Relaxed structures: Fm-3m Mg2Ge(110) on Fm-3m Li2S(110)

3 cells of Mg2Ge(110) on 4 of Li2S(110), with [1-1-2] along [1-10]; the film is strained by +3.0% and +3.0% in the plane and −1.3% along its normal. The learned potential PET-MAD placed the film on the substrate, for up to three pairs of terminations. DFT then relaxed up to 6 Å on each side of the interface, with the rest of the substrate held and the rest of the film rigid, and the same atoms of each slab alone.

The interface (30 Ge, 72 Li, 60 Mg and 36 S atoms), relaxed in r2SCAN+rVV10:
198
Lattice="8.0042 0 0 0 11.3196 0 0 0 51.84" pbc="T T F"
S 0.004 0 6.78
S 4.006 0 6.78
Li 2.004 4.395 6.844
Li 6.006 4.395 6.844
S 0.004 5.66 6.78
S 4.006 5.66 6.78
Li 2.004 10.054 6.844
Li 6.006 10.054 6.844
Li 2.003 1.264 6.85
Li 6.005 1.264 6.85
Li 2.003 6.924 6.85
Li 6.005 6.924 6.85
S 2.002 2.831 8.709
S 6.004 2.831 8.709
S 2.002 8.49 8.709
S 6.004 8.49 8.709
Li 0.001 1.399 8.752
Li 4.003 1.399 8.752
Li 0 4.262 8.752
Li 4.002 4.262 8.752
Li 0.001 7.059 8.752
Li 4.003 7.059 8.752
Li 0 9.922 8.752
Li 4.002 9.922 8.752
Li 2.001 1.413 10.74
Li 6.003 1.413 10.74
Li 2.003 4.248 10.74
Li 6.005 4.248 10.74
Li 2.001 7.073 10.74
Li 6.003 7.073 10.74
Li 2.003 9.908 10.74
Li 6.005 9.908 10.74
S 0.001 0 10.758
S 4.003 0 10.758
S 0.001 5.66 10.758
S 4.003 5.66 10.758
Li 0 1.415 12.731
Li 4.002 1.415 12.731
S 2.001 2.83 12.731
S 6.003 2.83 12.731
Li 0 4.245 12.731
Li 4.002 4.245 12.731
Li 0 7.075 12.731
Li 4.002 7.075 12.731
S 2.001 8.49 12.731
S 6.003 8.49 12.731
Li 0 9.905 12.731
Li 4.002 9.905 12.731
S 0 0 14.733
S 4.002 0 14.733
Li 2.001 1.415 14.733
Li 6.003 1.415 14.733
Li 2.001 4.245 14.733
Li 6.003 4.245 14.733
S 0 5.66 14.733
S 4.002 5.66 14.733
Li 2.001 7.075 14.733
Li 6.003 7.075 14.733
Li 2.001 9.905 14.733
Li 6.003 9.905 14.733
Li 0 1.415 16.733
Li 4.002 1.415 16.733
S 2.001 2.83 16.733
S 6.003 2.83 16.733
Li 0 4.245 16.733
Li 4.002 4.245 16.733
Li 0 7.075 16.733
Li 4.002 7.075 16.733
S 2.001 8.49 16.733
S 6.003 8.49 16.733
Li 0 9.905 16.733
Li 4.002 9.905 16.733
S 7.989 0.024 18.724
Li 2.01 1.399 18.715
Li 5.991 1.428 18.738
Li 2.013 4.245 18.725
Li 5.987 4.248 18.75
S 8.002 5.643 18.728
S 4.002 5.676 18.727
Li 1.987 7.074 18.726
Li 1.99 9.918 18.717
Li 6.012 9.889 18.74
S 4.015 11.294 18.725
Li 6.018 7.071 18.75
Li 4.022 1.344 20.683
Li 7.984 1.54 20.689
S 2.045 2.786 20.697
Li 0.01 4.242 20.725
Li 3.978 4.242 20.718
Li 0.016 7.075 20.72
Li 3.988 7.075 20.725
S 1.953 8.53 20.699
Li 4.02 9.777 20.696
Li 7.978 9.975 20.684
S 5.952 2.863 20.812
S 6.05 8.454 20.814
Li 1.993 4.168 22.627
Li 2 7.136 22.618
S 7.981 0.363 22.677
Li 2.264 1.355 22.7
S 0.145 5.65 22.668
S 3.845 5.663 22.664
Li 1.735 9.956 22.7
S 4.025 10.952 22.684
Li 5.732 1.354 22.811
Li 6.287 9.956 22.834
Li 5.998 4.401 22.857
Li 5.995 6.915 22.86
Mg 0.613 0.752 25.079
Ge 3.264 2.091 25.132
Mg 3.496 4.892 25.1
Mg 0.477 6.434 25.099
Ge 0.703 9.236 25.13
Mg 3.37 10.576 25.081
Ge 5.989 5.662 25.495
Mg 5.747 3.031 25.637
Mg 6.227 8.291 25.64
Mg 2.012 2.9 27.345
Mg 1.955 8.427 27.344
Mg 4.583 0.933 27.405
Ge 7.364 1.85 27.361
Ge 1.985 5.663 27.369
Ge 4.609 9.476 27.362
Mg 7.389 10.395 27.401
Mg 7.402 4.77 27.552
Mg 4.572 6.556 27.552
Mg 0.667 0.949 29.63
Ge 3.309 1.879 29.639
Mg 5.965 2.819 29.624
Mg 3.305 4.674 29.638
Mg 0.663 6.654 29.638
Mg 6.008 8.509 29.624
Ge 0.659 9.449 29.639
Mg 3.3 10.378 29.631
Ge 5.987 5.664 29.708
Mg 4.659 0.944 31.859
Ge 7.32 1.891 31.86
Mg 1.978 2.839 31.859
Mg 7.327 4.717 31.859
Ge 1.984 5.664 31.86
Mg 4.646 6.612 31.859
Mg 1.991 8.49 31.859
Ge 4.652 9.437 31.86
Mg 7.314 10.385 31.859
Mg 0.657 0.944 34.072
Ge 3.318 1.891 34.072
Mg 5.98 2.839 34.071
Mg 3.325 4.717 34.072
Ge 5.986 5.664 34.072
Mg 0.644 6.612 34.071
Mg 5.993 8.49 34.072
Ge 0.65 9.437 34.072
Mg 3.312 10.385 34.071
Mg 4.659 0.944 36.284
Ge 7.32 1.891 36.284
Mg 1.978 2.839 36.284
Mg 7.327 4.717 36.284
Ge 1.984 5.664 36.284
Mg 4.646 6.612 36.284
Mg 1.991 8.49 36.284
Ge 4.652 9.437 36.284
Mg 7.314 10.385 36.284
Mg 0.657 0.944 38.496
Ge 3.318 1.891 38.496
Mg 5.98 2.839 38.496
Mg 3.325 4.717 38.496
Ge 5.986 5.664 38.496
Mg 0.644 6.612 38.496
Mg 5.993 8.49 38.496
Ge 0.65 9.437 38.496
Mg 3.312 10.385 38.496
Mg 4.659 0.944 40.709
Ge 7.32 1.891 40.709
Mg 1.978 2.839 40.708
Mg 7.327 4.717 40.709
Ge 1.984 5.664 40.709
Mg 4.646 6.612 40.708
Mg 1.991 8.49 40.709
Ge 4.652 9.437 40.709
Mg 7.314 10.385 40.708
Mg 0.64 0.954 42.937
Mg 5.995 2.827 42.94
Mg 3.308 4.728 42.937
Mg 0.659 6.6 42.94
Mg 5.976 8.501 42.937
Mg 3.328 10.373 42.94
Ge 3.317 1.89 42.984
Ge 5.986 5.663 42.984
Ge 0.649 9.436 42.984
Mg 4.792 0.849 45.038
Mg 1.839 2.931 45.036
Mg 7.46 4.622 45.038
Mg 4.507 6.704 45.036
Mg 2.124 8.396 45.038
Mg 7.175 10.477 45.036
Ge 7.317 1.886 45.134
Ge 1.981 5.659 45.134
Ge 4.649 9.432 45.134

The strained slab of Fm-3m Mg2Ge(110) alone (30 Ge and 60 Mg atoms), relaxed in r2SCAN+rVV10:
90
Lattice="8.0042 0 0 0 11.3196 0 0 0 33.6" pbc="T T F"
Ge 3.316 1.891 6.812
Ge 5.984 5.664 6.812
Ge 0.648 9.437 6.812
Mg 0.784 0.851 6.934
Mg 5.848 2.931 6.934
Mg 3.452 4.624 6.934
Mg 0.512 6.704 6.934
Mg 6.12 8.398 6.934
Mg 3.18 10.477 6.934
Mg 4.634 0.959 9.037
Ge 7.318 1.891 8.99
Mg 1.998 2.824 9.037
Mg 7.303 4.732 9.037
Ge 1.982 5.664 8.99
Mg 4.666 6.597 9.037
Mg 1.966 8.505 9.037
Ge 4.65 9.437 8.99
Mg 7.334 10.37 9.037
Mg 0.663 0.936 11.252
Ge 3.317 1.893 11.279
Mg 5.971 2.849 11.251
Mg 3.331 4.71 11.252
Ge 5.985 5.666 11.279
Mg 0.635 6.622 11.251
Mg 5.999 8.483 11.252
Ge 0.649 9.439 11.279
Mg 3.303 10.396 11.251
Mg 4.658 0.947 13.471
Ge 7.319 1.894 13.471
Mg 1.978 2.842 13.47
Mg 7.326 4.721 13.471
Ge 1.983 5.667 13.471
Mg 4.646 6.615 13.47
Mg 1.99 8.494 13.471
Ge 4.651 9.44 13.471
Mg 7.314 10.388 13.47
Mg 0.656 0.947 15.683
Ge 3.317 1.894 15.683
Mg 5.98 2.842 15.683
Mg 3.324 4.721 15.683
Ge 5.985 5.667 15.683
Mg 0.644 6.615 15.683
Mg 5.992 8.494 15.683
Ge 0.649 9.44 15.683
Mg 3.312 10.388 15.683
Mg 4.658 0.947 17.895
Ge 7.319 1.894 17.895
Mg 1.978 2.842 17.895
Mg 7.326 4.721 17.895
Ge 1.983 5.667 17.895
Mg 4.646 6.615 17.895
Mg 1.99 8.494 17.895
Ge 4.651 9.44 17.895
Mg 7.314 10.388 17.895
Mg 0.656 0.947 20.108
Ge 3.317 1.894 20.108
Mg 5.98 2.842 20.107
Mg 3.324 4.721 20.108
Ge 5.985 5.667 20.108
Mg 0.644 6.615 20.107
Mg 5.992 8.494 20.108
Ge 0.649 9.44 20.108
Mg 3.312 10.388 20.107
Mg 4.658 0.947 22.32
Ge 7.319 1.894 22.32
Mg 1.978 2.842 22.32
Mg 7.326 4.721 22.32
Ge 1.983 5.667 22.32
Mg 4.646 6.615 22.32
Mg 1.99 8.494 22.32
Ge 4.651 9.44 22.32
Mg 7.314 10.388 22.32
Mg 0.639 0.958 24.549
Mg 3.307 4.731 24.549
Mg 5.975 8.504 24.549
Ge 3.317 1.893 24.595
Mg 5.995 2.83 24.551
Ge 5.985 5.666 24.595
Mg 0.659 6.603 24.551
Ge 0.649 9.439 24.595
Mg 3.327 10.376 24.551
Mg 4.792 0.852 26.649
Mg 1.838 2.934 26.647
Mg 7.46 4.626 26.649
Mg 4.506 6.707 26.647
Mg 2.124 8.399 26.649
Mg 7.174 10.481 26.647
Ge 7.316 1.889 26.745
Ge 1.98 5.663 26.745
Ge 4.648 9.436 26.745
